Relaxed structures from a DFT study of P on Si's site at the C core of the basal 90° Shockley partial in SiC (P63mc)

They can include metastable forms and reference structures, such as a clean host or a free molecule. Learned potentials proposed many of the starting structures, and made any amorphous part.

The defect in the dipole's cell (C448PSi447, net moment 1 μB), relaxed in r2SCAN:
896
Lattice="19.5527 -20.1928 -1.5565 17.7566 20.1928 1.5522 0 0 12.3107" pbc="T T T"
C 8.885 -5.497 -0.058
C 17.58 -17.966 -0.015
Si 19.369 -17.341 -0.009
C 19.458 -15.449 -0.011
Si 15.943 -14.797 -0.011
Si 21.245 -14.824 -0.013
C 15.974 -12.905 -0.012
C 21.289 -12.921 -0.014
Si 14.21 -12.277 -0.011
Si 19.517 -12.289 -0.012
Si 24.856 -12.31 -0.021
C 14.206 -10.402 -0.012
C 19.522 -10.395 -0.012
C 24.867 -10.397 -0.015
Si 12.431 -9.792 -0.013
Si 17.745 -9.766 -0.011
Si 23.085 -9.755 -0.013
Si 28.433 -9.76 -0.017
C 12.411 -7.916 -0.018
C 17.72 -7.873 -0.01
C 23.076 -7.844 -0.01
C 28.442 -7.831 -0.009
Si 8.883 -7.355 -0.033
Si 14.172 -7.284 -0.011
Si 19.49 -7.241 -0.009
Si 24.858 -7.198 -0.009
Si 30.234 -7.205 -0.017
C 14.128 -5.406 -0.008
C 19.435 -5.35 -0.008
C 24.829 -5.285 -0.003
C 30.261 -5.289 -0.021
Si 10.643 -4.887 -0.015
Si 5.409 -4.825 -0.011
Si 15.874 -4.748 -0.006
Si 21.201 -4.706 -0.009
Si 32.081 -4.69 -0.012
Si 26.619 -4.618 0.031
C 10.632 -3.053 0.002
C 5.517 -2.9 0.039
C 15.771 -2.857 0.001
C 21.085 -2.811 -0.011
C 32.165 -2.785 -0.017
Si 13.988 -2.252 0.004
Si 3.777 -2.223 0.021
Si 19.265 -2.198 -0.005
Si 24.642 -2.115 0.012
Si 30.376 -2.108 -0.029
C 13.78 -0.366 0.028
C 19.053 -0.312 -0.003
C 36.012 -0.306 -0.006
C 26.564 -2.684 0.091
C 4.047 -0.343 0.069
Si 11.988 0.233 0.071
Si 5.905 0.252 0.097
Si 27.17 0.537 0.371
Si 9.402 0.211 1.196
C 8.014 -3.018 1.375
Si 25.078 0.534 1.404
C 8.965 2.093 1.412
C 20.231 -17.981 1.532
Si 22.034 -17.361 1.535
C 22.122 -15.466 1.528
C 16.809 -15.432 1.527
Si 23.922 -14.85 1.52
Si 18.587 -14.811 1.526
C 13.328 -12.883 1.528
C 18.628 -12.913 1.526
C 23.959 -12.939 1.52
Si 16.861 -12.283 1.526
Si 22.183 -12.295 1.524
C 11.55 -10.41 1.527
C 16.861 -10.398 1.527
C 22.192 -10.393 1.526
C 27.54 -10.408 1.522
Si 9.775 -9.809 1.524
Si 15.087 -9.778 1.527
Si 20.41 -9.762 1.528
Si 25.761 -9.754 1.524
C 9.764 -7.941 1.512
C 15.063 -7.893 1.526
C 20.391 -7.861 1.529
C 25.762 -7.831 1.529
Si 11.532 -7.327 1.526
Si 16.825 -7.257 1.529
Si 22.167 -7.225 1.529
Si 27.549 -7.187 1.534
C 6.255 -5.466 1.517
C 11.507 -5.464 1.53
C 16.771 -5.371 1.532
C 22.118 -5.33 1.531
C 27.557 -5.268 1.546
Si 8.021 -4.897 1.463
Si 13.243 -4.787 1.53
Si 18.527 -4.726 1.532
Si 23.892 -4.675 1.533
Si 29.385 -4.656 1.532
C 2.887 -2.871 1.541
C 13.163 -2.896 1.542
C 18.411 -2.833 1.534
C 23.775 -2.781 1.536
C 29.455 -2.759 1.533
P 6.381 -2.364 1.533
Si 11.396 -2.305 1.527
Si 16.609 -2.216 1.541
Si 21.938 -2.175 1.533
Si 33.118 -2.173 1.527
C 1.343 -0.318 1.549
C 21.691 -0.292 1.53
C 33.362 -0.283 1.5
Si 19.892 0.328 1.54
Si 35.161 0.337 1.523
Si 29.928 0.395 1.524
C 3.351 2.195 1.549
C 14.38 2.178 1.549
C 19.723 2.221 1.542
Si 5.175 2.798 1.539
Si 10.751 2.76 1.515
Si 16.152 2.822 1.545
Si 21.468 2.864 1.54
Si 31.86 2.893 1.543
C 5.251 4.696 1.534
C 10.687 4.66 1.529
C 16.067 4.712 1.542
C 21.396 4.75 1.545
C 31.924 4.78 1.543
Si 7.056 5.309 1.508
Si 12.469 5.317 1.538
Si 17.838 5.355 1.542
Si 28.428 5.456 1.548
C 7.082 7.23 1.525
C 12.445 7.227 1.54
C 17.799 7.251 1.543
C 23.119 7.283 1.548
C 28.427 7.322 1.543
Si 10.656 7.855 1.537
Si 16.013 7.869 1.543
Si 21.342 7.885 1.544
Si 26.653 7.914 1.549
C 10.658 9.773 1.541
C 16.007 9.764 1.544
C 21.329 9.765 1.543
C 26.645 9.777 1.539
Si 14.229 10.402 1.543
Si 19.558 10.395 1.543
Si 24.869 10.38 1.54
C 14.252 12.308 1.546
C 19.573 12.288 1.545
C 24.866 12.251 1.535
Si 16.039 12.929 1.546
Si 21.347 12.896 1.542
C 16.097 14.822 1.549
C 21.392 14.786 1.546
Si 17.889 15.449 1.549
Si 27.661 -2.092 1.607
C 11.147 -0.419 1.593
C 16.389 -0.331 1.558
Si 3.142 0.314 1.568
Si 14.569 0.286 1.583
C 30.084 2.288 1.558
C 24.91 2.387 1.551
Si 26.663 2.99 1.602
C 26.666 4.847 1.574
Si 23.147 5.403 1.551
C 18.007 17.344 1.555
Si 16.255 17.995 1.551
C 28.157 -0.239 1.737
C 6.734 -0.578 1.759
C 8.262 -0.543 2.459
Si 8.812 -2.351 2.925
Si 8.883 -7.344 3.047
C 8.876 -5.477 3.021
Si 10.62 -4.835 3.05
C 5.525 -2.93 3.019
Si 24.683 -2.119 3.044
C 24.408 -0.237 3.001
C 30.821 -0.25 3.014
Si 22.553 0.36 3.049
Si 7.941 2.725 2.967
C 7.955 4.642 3.024
C 17.575 -17.966 3.065
Si 19.366 -17.341 3.067
C 19.455 -15.448 3.066
Si 15.953 -14.784 3.066
Si 21.243 -14.823 3.065
C 15.98 -12.898 3.067
C 21.287 -12.92 3.063
Si 14.212 -12.279 3.068
Si 19.515 -12.289 3.066
Si 24.858 -12.311 3.057
C 14.208 -10.404 3.067
C 19.522 -10.395 3.066
C 24.868 -10.398 3.063
Si 12.434 -9.797 3.065
Si 17.744 -9.768 3.067
Si 23.085 -9.756 3.065
Si 28.432 -9.759 3.063
C 12.417 -7.926 3.06
C 17.719 -7.874 3.068
C 23.076 -7.845 3.068
C 28.442 -7.83 3.073
Si 14.175 -7.285 3.064
Si 19.489 -7.242 3.068
Si 24.859 -7.199 3.068
Si 30.234 -7.205 3.075
C 14.131 -5.407 3.065
C 19.434 -5.352 3.071
C 24.832 -5.289 3.069
C 30.263 -5.289 3.084
Si 5.409 -4.838 3.059
Si 15.874 -4.747 3.071
Si 21.199 -4.708 3.07
Si 32.088 -4.697 3.074
Si 26.622 -4.62 3.075
C 10.566 -2.938 3.05
C 15.768 -2.853 3.078
C 21.079 -2.815 3.071
C 32.184 -2.803 3.078
C 26.572 -2.688 3.078
Si 3.774 -2.237 3.069
Si 13.979 -2.246 3.085
Si 19.262 -2.199 3.074
Si 30.413 -2.112 3.07
C 3.97 -0.352 3.107
C 13.696 -0.366 3.139
C 19.043 -0.315 3.073
C 36.001 -0.304 3.074
Si 0.501 0.325 3.093
Si 17.245 0.311 3.086
Si 32.565 0.361 3.051
C 6.069 2.117 3.056
C 11.66 2.12 3.085
C 17.068 2.205 3.082
C 22.353 2.247 3.081
C 32.712 2.255 3.076
C 27.527 2.377 3.148
Si 13.452 2.784 3.089
Si 18.824 2.843 3.079
Si 24.071 2.929 3.101
Si 34.488 2.871 3.076
Si 29.278 2.997 3.093
C 13.376 4.682 3.079
C 18.741 4.73 3.081
C 24.031 4.801 3.101
C 29.302 4.851 3.083
Si 9.758 5.279 3.063
Si 15.157 5.335 3.082
Si 20.5 5.373 3.082
Si 25.784 5.443 3.107
Si 31.074 5.435 3.082
C 9.761 7.208 3.074
C 15.123 7.239 3.081
C 20.463 7.262 3.083
C 25.771 7.311 3.091
Si 7.98 7.864 3.068
Si 13.333 7.861 3.081
Si 18.683 7.877 3.082
Si 23.995 7.902 3.086
Si 29.313 7.917 3.083
C 13.332 9.767 3.082
C 18.673 9.765 3.082
C 23.984 9.771 3.08
Si 11.552 10.42 3.081
Si 16.898 10.398 3.082
Si 22.21 10.386 3.081
C 11.569 12.343 3.084
C 16.919 12.297 3.084
C 22.216 12.269 3.081
Si 18.698 12.917 3.084
Si 23.989 12.853 3.074
Si 13.366 12.951 3.084
C 18.754 14.807 3.087
C 13.413 14.85 3.085
Si 20.533 15.426 3.085
Si 15.221 15.466 3.087
C 15.33 17.364 3.088
Si 18.903 17.983 3.094
Si 5.75 0.24 3.155
Si 11.821 0.223 3.187
Si 27.877 0.564 3.444
Si 8.332 0.22 4.297
C 8.056 -3.007 4.5
Si 29.971 0.539 4.472
C 8.792 2.079 4.497
C 20.231 -17.979 4.605
Si 22.037 -17.356 4.609
C 22.122 -15.463 4.601
C 16.808 -15.435 4.606
Si 23.92 -14.853 4.594
Si 18.588 -14.81 4.606
C 13.325 -12.89 4.607
C 18.627 -12.913 4.605
C 23.959 -12.94 4.595
Si 16.861 -12.282 4.606
Si 22.183 -12.296 4.601
C 11.551 -10.41 4.604
C 16.861 -10.397 4.607
C 22.193 -10.394 4.604
C 27.539 -10.409 4.599
Si 9.775 -9.81 4.6
Si 15.087 -9.776 4.605
Si 20.411 -9.762 4.605
Si 25.761 -9.753 4.602
C 9.765 -7.944 4.585
C 15.061 -7.891 4.605
C 20.393 -7.86 4.607
C 25.761 -7.829 4.607
Si 11.53 -7.324 4.59
Si 16.824 -7.257 4.607
Si 22.17 -7.223 4.607
Si 27.544 -7.178 4.612
C 6.255 -5.457 4.596
C 11.505 -5.458 4.583
C 16.77 -5.371 4.609
C 22.125 -5.325 4.608
C 27.535 -5.244 4.625
Si 8.021 -4.87 4.561
Si 13.248 -4.799 4.604
Si 18.526 -4.726 4.61
Si 23.903 -4.669 4.607
Si 29.339 -4.605 4.609
C 2.907 -2.868 4.613
C 13.177 -2.918 4.611
C 18.409 -2.833 4.613
C 23.809 -2.766 4.599
C 29.338 -2.631 4.605
Si 11.413 -2.362 4.627
Si 6.388 -2.287 4.616
Si 16.61 -2.217 4.617
Si 21.949 -2.173 4.603
Si 33.128 -2.174 4.609
C 1.361 -0.32 4.639
C 16.402 -0.331 4.624
C 21.691 -0.293 4.58
C 33.362 -0.284 4.606
Si 14.594 0.288 4.64
Si 19.89 0.327 4.602
Si 35.159 0.339 4.617
Si 25.118 0.387 4.6
C 3.367 2.187 4.631
C 14.395 2.18 4.622
C 19.718 2.22 4.616
C 24.957 2.285 4.633
C 30.142 2.39 4.621
Si 10.682 2.688 4.596
Si 5.198 2.78 4.627
Si 16.16 2.825 4.621
Si 21.462 2.864 4.617
Si 31.894 2.936 4.618
C 10.654 4.62 4.609
C 5.259 4.683 4.611
C 16.071 4.714 4.619
C 21.393 4.751 4.621
C 26.664 4.834 4.649
C 31.943 4.808 4.619
Si 7.064 5.295 4.585
Si 12.452 5.297 4.616
Si 17.84 5.356 4.62
Si 23.141 5.415 4.628
Si 28.428 5.446 4.632
C 7.084 7.222 4.603
C 12.437 7.216 4.617
C 17.8 7.251 4.62
C 23.115 7.291 4.625
C 28.428 7.316 4.624
Si 10.654 7.855 4.614
Si 16.014 7.87 4.62
Si 21.339 7.888 4.622
Si 26.654 7.912 4.627
C 10.658 9.773 4.618
C 16.007 9.765 4.621
C 21.327 9.767 4.621
C 26.645 9.775 4.617
Si 14.229 10.404 4.62
Si 19.556 10.395 4.621
Si 24.87 10.381 4.619
C 14.252 12.311 4.622
C 19.572 12.287 4.622
C 24.867 12.254 4.614
Si 16.039 12.93 4.623
Si 21.345 12.894 4.621
C 16.096 14.823 4.625
C 21.39 14.782 4.62
Si 17.889 15.45 4.627
C 18.006 17.348 4.632
Si 16.252 17.996 4.63
Si 27.38 -2.064 4.673
C 6.589 -0.403 4.687
Si 3.172 0.303 4.667
Si 26.669 2.972 4.676
C 11.021 -0.535 4.835
C 26.893 -0.232 4.799
C 9.478 -0.555 5.509
Si 8.976 -2.383 5.976
C 17.58 -17.967 6.14
Si 19.371 -17.341 6.146
C 19.458 -15.449 6.144
Si 15.943 -14.797 6.144
Si 21.246 -14.824 6.142
C 15.974 -12.905 6.144
C 21.289 -12.921 6.141
Si 14.21 -12.277 6.144
Si 19.517 -12.289 6.143
Si 24.856 -12.31 6.134
C 14.206 -10.401 6.143
C 19.522 -10.395 6.144
C 24.867 -10.398 6.14
Si 12.431 -9.792 6.142
Si 17.745 -9.766 6.144
Si 23.085 -9.755 6.143
Si 28.433 -9.76 6.139
C 12.41 -7.916 6.138
C 17.72 -7.873 6.145
C 23.076 -7.844 6.145
C 28.442 -7.831 6.146
Si 8.883 -7.355 6.122
Si 14.172 -7.284 6.144
Si 19.49 -7.241 6.146
Si 24.858 -7.198 6.146
Si 30.234 -7.205 6.138
C 8.888 -5.503 6.094
C 14.128 -5.405 6.147
C 19.435 -5.35 6.148
C 30.262 -5.289 6.134
Si 10.645 -4.887 6.138
Si 5.404 -4.814 6.136
Si 15.874 -4.748 6.149
Si 21.201 -4.706 6.146
Si 32.082 -4.689 6.144
C 10.651 -3.056 6.147
C 5.488 -2.926 6.127
C 21.084 -2.811 6.144
C 32.165 -2.785 6.139
Si 30.376 -2.107 6.127
C 24.232 -0.261 6.104
C 36.013 -0.306 6.148
C 30.643 -0.217 6.079
Si 22.488 0.35 6.129
Si 32.499 0.371 6.125
C 11.685 2.122 6.14
Si 7.948 2.724 6.089
C 7.959 4.645 6.123
Si 9.759 5.285 6.143
Si 7.98 7.864 6.145
C 24.829 -5.285 6.152
Si 26.619 -4.618 6.186
C 15.77 -2.857 6.156
C 26.564 -2.684 6.246
Si 13.987 -2.253 6.159
Si 3.788 -2.232 6.166
Si 19.265 -2.198 6.15
Si 24.642 -2.115 6.167
C 13.78 -0.366 6.182
C 4.052 -0.345 6.225
C 19.053 -0.313 6.153
Si 11.988 0.231 6.225
Si 0.497 0.325 6.166
Si 17.24 0.311 6.166
C 6.098 2.139 6.18
C 17.066 2.203 6.162
C 22.344 2.246 6.152
C 32.699 2.255 6.155
C 27.515 2.354 6.227
Si 13.463 2.796 6.152
Si 18.824 2.84 6.159
Si 24.065 2.933 6.155
Si 29.271 2.946 6.176
Si 34.482 2.866 6.157
C 13.381 4.688 6.155
C 18.74 4.729 6.159
C 24.028 4.803 6.159
C 29.295 4.82 6.169
Si 15.159 5.338 6.156
Si 20.5 5.371 6.161
Si 25.784 5.441 6.181
Si 31.066 5.423 6.16
C 9.762 7.211 6.151
C 15.125 7.24 6.158
C 20.463 7.262 6.161
C 25.77 7.31 6.168
Si 13.335 7.86 6.155
Si 18.683 7.877 6.16
Si 23.995 7.901 6.164
Si 29.313 7.918 6.16
C 13.334 9.765 6.157
C 18.672 9.765 6.16
C 23.984 9.77 6.158
Si 11.555 10.415 6.158
Si 16.897 10.398 6.16
Si 22.211 10.388 6.159
C 11.575 12.332 6.162
C 16.919 12.297 6.162
C 22.217 12.27 6.158
Si 13.369 12.948 6.164
Si 18.698 12.917 6.162
Si 23.989 12.863 6.154
C 13.419 14.847 6.167
C 18.755 14.808 6.163
Si 20.538 15.427 6.164
Si 15.224 15.465 6.166
C 15.337 17.362 6.169
Si 18.916 17.981 6.171
Si 5.926 0.251 6.281
Si 27.17 0.537 6.527
Si 9.402 0.212 7.356
C 8.068 -3.027 7.519
Si 8.028 -4.877 7.614
Si 25.078 0.534 7.559
C 8.964 2.097 7.566
C 20.232 -17.981 7.687
Si 22.036 -17.361 7.689
C 22.123 -15.466 7.683
C 16.809 -15.432 7.682
Si 18.588 -14.811 7.681
Si 23.922 -14.85 7.676
C 13.328 -12.882 7.683
C 18.628 -12.913 7.681
C 23.959 -12.939 7.676
Si 16.861 -12.283 7.682
Si 22.183 -12.295 7.68
C 11.55 -10.41 7.682
C 16.861 -10.398 7.682
C 22.192 -10.393 7.681
C 27.54 -10.408 7.677
Si 9.774 -9.808 7.68
Si 15.086 -9.777 7.683
Si 20.41 -9.762 7.683
Si 25.76 -9.754 7.679
C 9.763 -7.941 7.668
C 15.062 -7.893 7.682
C 20.391 -7.861 7.685
C 25.762 -7.831 7.684
Si 11.53 -7.326 7.682
Si 16.825 -7.257 7.684
Si 22.167 -7.225 7.684
Si 27.549 -7.187 7.689
C 6.255 -5.453 7.673
C 11.507 -5.463 7.686
C 16.77 -5.371 7.687
C 22.118 -5.33 7.686
C 27.557 -5.268 7.702
Si 13.242 -4.787 7.686
Si 18.526 -4.726 7.687
Si 23.892 -4.675 7.689
Si 29.385 -4.656 7.688
C 2.892 -2.872 7.696
C 13.165 -2.896 7.698
C 18.409 -2.833 7.69
C 23.775 -2.781 7.691
C 29.455 -2.759 7.688
Si 6.372 -2.354 7.682
Si 11.396 -2.308 7.683
Si 16.608 -2.217 7.697
Si 21.938 -2.175 7.688
Si 33.12 -2.174 7.682
C 11.15 -0.421 7.746
C 1.344 -0.318 7.705
C 16.388 -0.331 7.714
C 21.69 -0.292 7.686
C 33.363 -0.283 7.656
Si 3.146 0.309 7.722
Si 14.568 0.285 7.738
Si 19.892 0.328 7.696
Si 35.162 0.337 7.678
Si 29.928 0.395 7.68
C 3.353 2.195 7.704
C 14.379 2.178 7.705
C 19.723 2.221 7.697
C 30.084 2.288 7.713
C 24.91 2.387 7.707
Si 5.177 2.801 7.694
Si 10.749 2.761 7.67
Si 16.152 2.822 7.7
Si 21.468 2.864 7.695
Si 31.86 2.893 7.698
C 5.251 4.698 7.689
C 10.688 4.661 7.684
C 16.067 4.712 7.697
C 21.396 4.75 7.7
C 26.666 4.847 7.729
C 31.924 4.78 7.698
Si 7.057 5.31 7.663
Si 12.469 5.317 7.693
Si 17.837 5.354 7.698
Si 23.147 5.403 7.707
Si 28.428 5.457 7.704
C 7.082 7.231 7.68
C 12.445 7.227 7.695
C 17.798 7.25 7.698
C 23.119 7.283 7.703
C 28.427 7.323 7.698
Si 10.656 7.855 7.692
Si 16.013 7.869 7.698
Si 21.342 7.886 7.7
Si 26.653 7.914 7.704
C 10.658 9.773 7.696
C 16.007 9.764 7.699
C 21.329 9.765 7.698
C 26.644 9.778 7.695
Si 14.229 10.402 7.698
Si 19.557 10.394 7.699
Si 24.868 10.382 7.696
C 14.252 12.308 7.701
C 19.572 12.286 7.7
C 24.865 12.253 7.691
Si 16.039 12.929 7.702
Si 21.345 12.896 7.699
C 16.098 14.822 7.704
C 21.389 14.78 7.699
Si 17.891 15.448 7.705
C 18.012 17.343 7.708
Si 16.259 17.995 7.706
Si 27.662 -2.092 7.763
Si 26.663 2.99 7.758
C 6.741 -0.521 7.912
C 28.157 -0.239 7.892
C 8.273 -0.524 8.626
Si 8.809 -2.351 9.057
Si 7.939 2.728 9.123
C 17.575 -17.965 9.22
Si 19.366 -17.341 9.222
C 19.455 -15.448 9.221
Si 15.953 -14.784 9.222
Si 21.243 -14.822 9.221
C 15.98 -12.898 9.222
C 21.288 -12.92 9.219
Si 14.212 -12.279 9.224
Si 19.515 -12.289 9.221
Si 24.858 -12.311 9.213
C 14.207 -10.404 9.222
C 19.522 -10.395 9.222
C 24.868 -10.398 9.218
Si 12.434 -9.796 9.22
Si 17.744 -9.768 9.222
Si 23.085 -9.756 9.221
Si 28.432 -9.759 9.219
C 12.417 -7.925 9.216
C 17.719 -7.874 9.223
C 23.076 -7.844 9.223
C 28.442 -7.83 9.229
Si 8.882 -7.341 9.202
Si 14.174 -7.284 9.219
Si 19.489 -7.242 9.224
Si 24.859 -7.199 9.223
Si 30.234 -7.205 9.23
C 8.876 -5.478 9.178
C 14.13 -5.406 9.221
C 19.433 -5.352 9.226
C 24.832 -5.289 9.224
C 30.263 -5.289 9.239
Si 5.405 -4.818 9.221
Si 10.618 -4.831 9.206
Si 15.873 -4.747 9.227
Si 21.199 -4.708 9.225
Si 32.088 -4.697 9.229
Si 26.622 -4.62 9.231
C 5.493 -2.94 9.239
C 10.571 -2.935 9.214
C 15.766 -2.853 9.235
C 21.078 -2.815 9.226
C 32.185 -2.804 9.233
C 26.572 -2.688 9.234
Si 3.782 -2.241 9.235
Si 13.976 -2.247 9.243
Si 19.262 -2.199 9.229
Si 24.683 -2.119 9.2
Si 30.414 -2.112 9.225
C 19.043 -0.315 9.228
C 36.002 -0.304 9.23
C 24.408 -0.237 9.156
C 30.821 -0.25 9.17
Si 0.502 0.324 9.247
Si 17.245 0.311 9.241
Si 22.553 0.36 9.205
Si 32.565 0.361 9.206
C 6.066 2.133 9.22
C 11.659 2.12 9.24
C 17.068 2.204 9.237
C 22.353 2.247 9.236
C 32.712 2.254 9.231
Si 13.451 2.784 9.244
Si 18.824 2.843 9.234
Si 34.488 2.871 9.231
Si 29.278 2.997 9.248
C 7.956 4.645 9.18
C 13.376 4.681 9.235
C 18.74 4.73 9.236
C 29.302 4.851 9.238
Si 9.759 5.281 9.219
Si 15.157 5.335 9.237
Si 20.5 5.373 9.238
Si 31.074 5.435 9.237
C 9.761 7.209 9.229
C 15.123 7.239 9.237
C 20.463 7.263 9.238
C 25.771 7.312 9.247
Si 7.98 7.864 9.223
Si 13.334 7.861 9.236
Si 18.683 7.877 9.237
Si 23.995 7.903 9.242
Si 29.313 7.917 9.238
C 13.332 9.767 9.238
C 18.672 9.765 9.237
C 23.984 9.772 9.236
Si 11.553 10.42 9.236
Si 16.898 10.398 9.238
Si 22.211 10.389 9.237
C 11.569 12.343 9.24
C 16.919 12.296 9.24
C 22.216 12.271 9.236
Si 18.698 12.916 9.24
Si 23.988 12.868 9.23
Si 13.366 12.951 9.239
C 18.754 14.806 9.242
C 13.413 14.85 9.24
Si 20.536 15.427 9.24
Si 15.223 15.466 9.242
C 15.334 17.363 9.244
Si 18.911 17.982 9.249
C 13.695 -0.366 9.296
C 3.97 -0.349 9.264
Si 11.819 0.222 9.34
Si 5.757 0.25 9.293
C 27.527 2.377 9.304
Si 24.071 2.929 9.257
C 24.031 4.802 9.256
Si 25.784 5.444 9.263
Si 27.877 0.564 9.599
Si 8.336 0.227 10.444
Si 29.971 0.539 10.627
C 9.764 -7.942 10.742
Si 11.529 -7.323 10.746
C 11.503 -5.456 10.741
Si 8.021 -4.867 10.712
C 8.054 -3.004 10.652
C 21.691 -0.292 10.735
C 8.792 2.086 10.655
Si 7.064 5.296 10.741
C 20.23 -17.978 10.761
Si 22.035 -17.354 10.764
C 22.121 -15.462 10.758
C 16.807 -15.435 10.761
Si 23.919 -14.851 10.751
Si 18.588 -14.81 10.761
C 13.325 -12.89 10.762
C 18.627 -12.913 10.761
C 23.959 -12.939 10.751
Si 16.861 -12.282 10.762
Si 22.183 -12.296 10.757
C 11.55 -10.409 10.759
C 16.861 -10.397 10.762
C 22.193 -10.394 10.759
C 27.539 -10.409 10.754
Si 9.775 -9.809 10.755
Si 15.087 -9.776 10.761
Si 20.411 -9.761 10.76
Si 25.761 -9.753 10.758
C 15.061 -7.891 10.76
C 20.393 -7.86 10.762
C 25.761 -7.829 10.762
Si 16.824 -7.257 10.762
Si 22.17 -7.223 10.762
Si 27.544 -7.178 10.768
C 6.255 -5.453 10.758
C 16.77 -5.371 10.765
C 22.125 -5.325 10.764
C 27.535 -5.244 10.78
Si 13.247 -4.798 10.761
Si 18.526 -4.726 10.765
Si 23.903 -4.669 10.762
Si 29.339 -4.605 10.764
C 2.906 -2.867 10.784
C 13.174 -2.918 10.773
C 18.409 -2.833 10.768
C 23.809 -2.766 10.754
C 29.338 -2.631 10.76
Si 11.409 -2.363 10.785
Si 6.386 -2.282 10.758
Si 16.61 -2.217 10.773
Si 21.949 -2.173 10.758
Si 33.129 -2.174 10.764
Si 27.38 -2.064 10.829
C 6.59 -0.399 10.837
C 1.359 -0.319 10.796
C 16.402 -0.331 10.779
C 33.362 -0.284 10.762
Si 3.169 0.306 10.814
Si 14.593 0.288 10.796
Si 19.89 0.327 10.757
Si 35.159 0.339 10.772
Si 25.118 0.387 10.755
C 3.366 2.189 10.788
C 14.395 2.18 10.778
C 19.718 2.22 10.772
C 24.957 2.286 10.788
C 30.142 2.39 10.776
Si 10.681 2.69 10.751
Si 5.196 2.785 10.782
Si 16.16 2.825 10.776
Si 21.462 2.864 10.772
Si 31.894 2.936 10.773
Si 26.67 2.972 10.831
C 10.655 4.621 10.764
C 5.259 4.686 10.77
C 16.071 4.714 10.774
C 21.393 4.751 10.776
C 26.664 4.834 10.805
C 31.943 4.808 10.774
Si 12.452 5.297 10.771
Si 17.84 5.356 10.775
Si 23.141 5.415 10.783
Si 28.428 5.446 10.787
C 7.085 7.223 10.759
C 12.437 7.216 10.772
C 17.8 7.251 10.776
C 23.115 7.291 10.78
C 28.427 7.316 10.779
Si 10.654 7.856 10.769
Si 16.014 7.87 10.775
Si 21.34 7.889 10.777
Si 26.653 7.914 10.783
C 10.658 9.773 10.773
C 16.007 9.765 10.776
C 21.328 9.768 10.776
C 26.644 9.777 10.773
Si 14.229 10.404 10.776
Si 19.556 10.395 10.777
Si 24.869 10.384 10.774
C 14.252 12.311 10.778
C 19.571 12.286 10.778
C 24.866 12.259 10.77
Si 16.04 12.93 10.779
Si 21.344 12.896 10.775
C 16.098 14.824 10.781
C 21.388 14.779 10.778
Si 17.891 15.45 10.782
C 18.011 17.348 10.789
Si 16.255 17.996 10.786
C 11.02 -0.534 10.993
C 26.893 -0.232 10.954
C 9.477 -0.546 11.664
Si 8.969 -2.367 12.111
C 30.643 -0.217 12.234
Si 7.95 2.724 12.244
C 24.232 -0.261 12.259
Si 0.495 0.327 12.321
Si 17.24 0.311 12.321
Si 22.488 0.35 12.285
Si 32.498 0.371 12.28
C 6.098 2.133 12.341
C 11.685 2.122 12.296
C 17.066 2.204 12.317
C 22.345 2.246 12.307
C 32.699 2.255 12.31
Si 13.464 2.796 12.308
Si 18.824 2.84 12.314
Si 24.065 2.933 12.31
Si 29.271 2.946 12.331
Si 34.482 2.866 12.312
C 7.958 4.644 12.28
C 13.382 4.689 12.31
C 18.74 4.729 12.315
C 24.028 4.803 12.315
C 29.295 4.82 12.324
Si 9.759 5.285 12.298
Si 15.16 5.338 12.311
Si 20.501 5.372 12.316
Si 25.784 5.441 12.337
Si 31.066 5.423 12.315
C 9.761 7.211 12.306
C 15.125 7.24 12.313
C 20.463 7.262 12.316
C 25.77 7.31 12.323
Si 7.98 7.864 12.301
Si 13.335 7.86 12.31
Si 18.683 7.877 12.315
Si 23.995 7.901 12.319
Si 29.313 7.918 12.315
C 13.334 9.765 12.313
C 18.672 9.765 12.316
C 23.984 9.771 12.313
Si 11.555 10.415 12.313
Si 16.898 10.398 12.316
Si 22.211 10.388 12.314
C 11.575 12.332 12.318
C 16.919 12.297 12.318
C 22.217 12.271 12.314
Si 13.369 12.948 12.319
Si 18.699 12.918 12.317
Si 23.989 12.865 12.31
C 13.419 14.847 12.322
C 18.756 14.809 12.32
Si 20.538 15.429 12.318
Si 15.224 15.465 12.321
C 15.337 17.362 12.324
Si 18.916 17.982 12.333
C 27.515 2.354 12.382
